Relaxed point defects in Tm2InSi2 (P4/mbm)

Each is one defect in a periodic cell, named by the atoms that it adds and removes. Nearby atoms may have rearranged, and its site needn't be the most stable one. Unless it was free, the lattice is the bulk crystal's, which may come from another functional.

One interstitial H atom (HIn4Si8Tm8), relaxed in r2SCAN with the lattice free:
21
Lattice="-14.148 0 0 21.2221 0 4.1521 -21.2221 7.074 0" pbc="T T T"
H -28.264 7.063 0
In -21.19 7.063 1.828
Si -2.667 0.82 2.062
Si 4.407 0.82 2.088
Si -6.21 2.688 2.088
Si 0.864 2.687 2.062
In -10.579 3.526 2.075
In -3.505 3.526 2.075
Si -14.948 4.364 2.088
Si -7.874 4.364 2.062
Si -18.491 6.231 2.062
Si -11.417 6.231 2.088
In -14.116 7.063 2.322
Tm 16.419 1.224 4.151
Tm 9.426 1.285 4.151
Tm 12.944 2.227 4.151
Tm 5.81 2.308 4.151
Tm 1.328 4.743 4.151
Tm -5.807 4.824 4.151
Tm -9.281 5.827 4.151
Tm -2.288 5.766 4.151
